Relaxed structures: Fm-3m Ca(100) on Fdd2 Y3Ge5(011)

4 cells of Ca(100) on 1 of Y3Ge5(011), with [001] along [100]; the film is strained by +3.4% and −0.7% in the plane and −1.9% along its normal. The learned potential PET-MAD placed the film on the substrate, for up to three pairs of terminations. DFT then relaxed up to 6 Å on each side of the interface, with the rest of the substrate held and the rest of the film rigid, and the same atoms of each slab alone.

The interface (Ca20Ge30Y18), relaxed in r2SCAN+rVV10:
68
Lattice="5.7444 0 0 0 11.0352 0 0 0 40.32" pbc="T T F"
Y 4.387 3.045 6.649
Y 5.662 8.565 6.656
Ge 1.548 2.397 6.854
Ge 2.759 7.914 6.866
Ge 5.679 0.406 6.978
Ge 4.374 5.92 6.962
Y 1.504 5.318 7.999
Y 2.801 10.834 7.999
Ge 2.805 2.783 9.082
Ge 1.498 8.301 9.085
Ge 4.571 4.728 9.244
Ge 5.473 10.251 9.257
Y 0.069 2.055 9.862
Y 4.238 7.568 9.857
Ge 3.263 0.849 10.704
Ge 1.051 6.369 10.707
Y 2.872 4.246 11.703
Y 1.436 9.763 11.703
Ge 0 3.758 12.32
Ge 4.308 9.275 12.32
Ge 1.441 1.669 12.521
Ge 2.867 7.186 12.521
Y 4.387 1.061 13.417
Y 5.665 6.579 13.417
Ge 4.303 4.043 14.399
Ge 0.005 9.56 14.399
Ge 1.782 0.442 14.71
Ge 2.526 5.96 14.71
Y 1.357 3.311 15.197
Y 2.951 8.829 15.197
Ge 3.962 2.195 16.097
Ge 0.346 7.713 16.097
Y 4.269 5.443 17.018
Y 0.037 10.96 17.018
Ge 1.358 4.969 17.718
Ge 2.946 10.488 17.718
Ge 0.082 2.778 17.962
Ge 4.223 8.297 17.96
Y 2.924 2.292 18.911
Y 1.38 7.81 18.912
Ge 2.976 5.345 19.703
Ge 1.329 10.86 19.704
Y 0.017 4.481 20.314
Y 4.287 9.997 20.313
Ge 4.506 1.836 21.639
Ge 5.543 7.356 21.642
Ge 2.748 3.807 21.75
Ge 1.557 9.325 21.753
Ca 1.606 1.195 22.442
Ca 2.697 6.711 22.444
Ca 5.286 4.2 23.409
Ca 4.76 9.726 23.406
Ca 2.279 4.121 25.683
Ca 5.077 6.928 25.745
Ca 2.024 9.639 25.679
Ca 4.972 1.408 25.75
Ca 2.152 1.39 28.363
Ca 5.024 4.149 28.363
Ca 2.152 6.908 28.363
Ca 5.024 9.667 28.363
Ca 5.025 1.387 31.067
Ca 2.153 4.146 31.067
Ca 5.025 6.904 31.067
Ca 2.153 9.663 31.067
Ca 2.159 1.383 33.697
Ca 5.031 4.142 33.697
Ca 2.159 6.901 33.697
Ca 5.031 9.66 33.697

The strained slab of Fm-3m Ca(100) alone (Ca20), relaxed in r2SCAN+rVV10:
20
Lattice="5.7444 0 0 0 11.0352 0 0 0 24" pbc="T T F"
Ca 2.156 1.349 6.668
Ca 5.029 4.108 6.668
Ca 2.156 6.867 6.668
Ca 5.029 9.626 6.668
Ca 5.023 1.352 9.297
Ca 2.151 4.111 9.297
Ca 5.023 6.87 9.297
Ca 2.151 9.628 9.297
Ca 2.149 1.356 11.999
Ca 5.021 4.115 11.999
Ca 2.149 6.874 11.999
Ca 5.021 9.633 11.999
Ca 5.023 1.353 14.702
Ca 2.15 4.111 14.702
Ca 5.023 6.87 14.702
Ca 2.15 9.629 14.702
Ca 2.156 1.349 17.332
Ca 5.028 4.108 17.332
Ca 2.156 6.867 17.332
Ca 5.028 9.626 17.332

The interface (Ca20Ge30Y18), relaxed in r2SCAN+rVV10:
68
Lattice="5.7444 0 0 0 11.0352 0 0 0 43.2" pbc="T T F"
Ge 4.415 0.199 7.442
Ge 5.626 5.717 7.436
Y 4.489 3.05 8.563
Y 5.559 8.567 8.565
Ge 1.609 2.432 9.08
Ge 2.696 7.954 9.087
Ge 0.122 0.423 9.312
Ge 4.18 5.94 9.309
Y 1.422 5.293 10.156
Y 2.883 10.812 10.157
Ge 2.902 2.794 11.201
Ge 1.398 8.312 11.203
Ge 4.626 4.711 11.52
Ge 5.42 10.233 11.527
Y 0.109 2.056 12.008
Y 4.196 7.572 12.002
Ge 3.219 0.924 12.879
Ge 1.09 6.442 12.879
Y 2.872 4.246 13.854
Y 1.436 9.763 13.854
Ge 0 3.758 14.471
Ge 4.308 9.275 14.471
Ge 1.441 1.669 14.672
Ge 2.867 7.186 14.672
Y 4.387 1.061 15.568
Y 5.665 6.579 15.568
Ge 4.303 4.043 16.55
Ge 0.005 9.56 16.55
Ge 1.782 0.442 16.861
Ge 2.526 5.96 16.861
Y 1.357 3.311 17.348
Y 2.951 8.829 17.348
Ge 3.962 2.173 18.253
Ge 0.348 7.688 18.253
Y 4.266 5.511 19.218
Y 0.04 11.03 19.218
Ge 1.429 5.051 19.838
Ge 2.876 10.567 19.84
Ge 0.048 2.923 19.996
Ge 4.26 8.441 19.993
Y 2.892 2.306 21.002
Y 1.414 7.824 21.002
Ge 2.71 5.137 22.102
Ge 1.595 10.656 22.102
Ge 0.042 1.649 22.192
Ge 4.262 7.166 22.187
Y 5.6 4.563 22.462
Y 4.448 10.08 22.462
Ca 2.321 4.568 25.043
Ca 1.972 10.088 25.042
Ca 5.002 1.793 25.058
Ca 5.031 7.31 25.057
Ca 5.068 4.555 27.703
Ca 4.964 10.072 27.702
Ca 2.141 1.798 27.805
Ca 2.146 7.315 27.804
Ca 5.015 1.794 30.456
Ca 2.143 4.553 30.456
Ca 5.015 7.312 30.456
Ca 2.143 10.07 30.456
Ca 2.144 1.791 33.16
Ca 5.017 4.549 33.16
Ca 2.144 7.308 33.16
Ca 5.017 10.067 33.16
Ca 5.022 1.787 35.79
Ca 2.15 4.546 35.79
Ca 5.022 7.305 35.79
Ca 2.15 10.064 35.79
